Relaxed surfaces of GeW17Ta5Sb (P4mm)

Miller indices refer to the conventional cell with roughly a = 6.4 Å, c = 9.6 Å. A slab's termination, or an adsorbate's site, needn't be the most stable one. Unless it was free, the lattice is the bulk crystal's, which may come from another functional.

A (213) slab (5 Ge, 5 Sb, 25 Ta and 85 W atoms), relaxed in r2SCAN with the first 49 atoms held:
120
Lattice="13.204 0 0 3.0999 13.966 0 0 0 26.6108" pbc="T T F"
W 5.428 0.261 11.169
Ta 1.626 2.57 11.245
W 10.918 4.904 11.22
W 3.13 9.563 11.203
W 12.493 11.881 11.242
W 2.731 0.083 11.711
W 12.118 2.451 11.733
Ta 8.153 4.827 11.719
Ta 9.732 11.775 11.679
W 4.251 7.102 11.753
W 13.642 9.464 11.768
W 5.428 4.657 12.236
W 6.978 11.64 12.236
Sb 9.386 2.313 12.303
W 1.561 6.98 12.252
W 10.918 9.3 12.287
W 3.13 13.959 12.27
Ta 6.573 2.191 12.807
W 2.731 4.566 12.799
Ta 8.153 9.139 12.766
W 4.312 11.513 12.757
W 13.642 13.788 12.818
W 12.067 6.835 12.853
Ge 3.781 2.092 13.214
W 13.234 4.389 13.337
W 5.428 9.053 13.303
W 9.393 6.707 13.377
Ta 14.83 11.362 13.379
W 10.918 13.696 13.354
Ta 6.632 6.602 13.813
W 2.731 8.876 13.845
W 1.151 1.928 13.887
W 10.542 4.291 13.903
W 12.118 11.244 13.868
Ta 8.153 13.619 13.854
W 11.665 1.807 14.387
W 7.818 4.126 14.421
W 3.878 6.466 14.37
W 13.234 8.786 14.404
Sb 9.386 11.105 14.438
W 5.428 13.449 14.371
Ta 5.053 3.966 14.901
W 14.416 6.34 14.892
Ta 6.573 10.983 14.941
W 15.935 13.358 14.934
W 8.967 1.661 14.988
W 10.542 8.614 14.952
Ge 3.781 10.884 15.349
W 2.328 3.879 15.438
Ta 11.217 1.016 7.753
W 7.341 3.332 7.787
W 3.404 5.641 7.788
Sb 15.667 12.427 7.771
W 8.428 0.937 8.103
W 4.628 3.276 8.172
W 14.052 5.581 8.274
Sb 12.487 7.891 8.313
Ta 11.157 5.365 8.634
Ta 12.763 12.535 8.646
W 5.787 0.852 8.662
W 1.951 3.13 8.654
W 3.499 10.067 8.799
Ge 9.932 12.321 8.766
W 12.493 3.044 9.149
W 8.498 5.359 9.147
W 3.075 0.748 9.173
Ta 4.669 7.67 9.167
W 14.043 10.075 9.21
W 0.384 0.639 9.537
Ta 9.723 2.913 9.479
W 5.838 5.256 9.595
W 1.924 7.621 9.63
Ta 11.271 10.053 9.642
W 7.336 12.295 9.706
Ge 7.314 7.62 9.758
W 8.563 9.908 10.122
W 4.642 12.158 10.106
W 10.892 0.49 10.227
W 6.96 2.804 10.153
W 3.103 5.147 10.181
Ta 9.944 7.409 10.48
Ta 8.132 0.314 10.645
W 4.3 2.712 10.618
W 5.855 9.732 10.581
W 13.588 5.071 10.686
W 15.172 12.04 10.686
W 6.307 1.538 15.49
W 13.241 13.215 15.467
Ta 11.73 6.153 15.627
W 7.788 8.465 15.565
W 12.858 3.679 15.988
W 8.993 6.034 15.993
Ta 5.02 8.416 16.04
W 14.365 10.727 16.001
W 10.568 13.107 16.028
Ta 3.519 1.397 16.073
W 0.742 1.31 16.412
W 10.194 3.574 16.444
W 2.324 8.295 16.499
W 11.681 10.636 16.467
W 7.833 12.947 16.524
W 7.454 3.476 16.912
Ta 3.515 5.839 16.91
Sb 6.379 6.082 16.943
W 11.315 1.162 16.989
W 12.86 8.207 17.039
Ta 5.085 12.855 17.017
W 8.935 10.481 17.052
W 4.871 3.345 17.447
Ge 13.966 5.772 17.435
W 10.211 8.104 17.405
W 6.289 10.434 17.441
W 15.542 12.657 17.405
Ta 8.632 1.087 17.625
W 5.857 0.952 17.907
Ta 3.562 10.266 18.007
W 12.887 12.574 18.006
W 13.943 10.182 18.418
W 10.228 12.467 18.432
W 11.319 10.083 18.838

A (001) slab (2 Ge, 2 Sb, 10 Ta and 34 W atoms), relaxed in r2SCAN with the first 24 atoms held:
48
Lattice="6.3978 0 0 0 6.3978 0 0 0 32.4643" pbc="T T F"
W 1.631 1.631 12.21
W 4.767 1.631 12.21
W 1.631 4.767 12.21
W 4.767 4.767 12.21
Ge 0 0 13.651
W 3.199 0 13.785
W 0 3.199 13.785
W 3.199 3.199 13.785
Ta 1.569 1.569 15.398
Ta 4.829 1.569 15.398
Ta 1.569 4.829 15.398
Ta 4.829 4.829 15.398
W 0 0 17.101
W 3.199 0 17.067
W 0 3.199 17.067
Sb 3.199 3.199 17.091
W 1.573 1.573 18.679
W 4.825 1.573 18.679
W 1.573 4.825 18.679
W 4.825 4.825 18.679
W 3.199 0 20.247
W 0 3.199 20.247
W 3.199 3.199 20.221
Ta 0 0 20.31
Sb 3.199 3.199 7.193
W 0 0 7.712
W 3.199 0 7.683
W 0 3.199 7.683
W 1.592 1.592 9.028
W 4.806 1.592 9.028
W 1.592 4.806 9.028
W 4.806 4.806 9.028
W 3.199 3.199 10.617
Ta 0 0 10.739
W 3.199 0 10.669
W 0 3.199 10.669
W 1.617 1.617 21.829
W 4.78 1.617 21.829
W 1.617 4.78 21.829
W 4.78 4.78 21.829
W 3.199 3.199 23.349
Ge 0 0 23.387
W 3.199 0 23.422
W 0 3.199 23.422
Ta 1.727 1.727 24.969
Ta 4.671 1.727 24.969
Ta 1.727 4.671 24.969
Ta 4.671 4.671 24.969
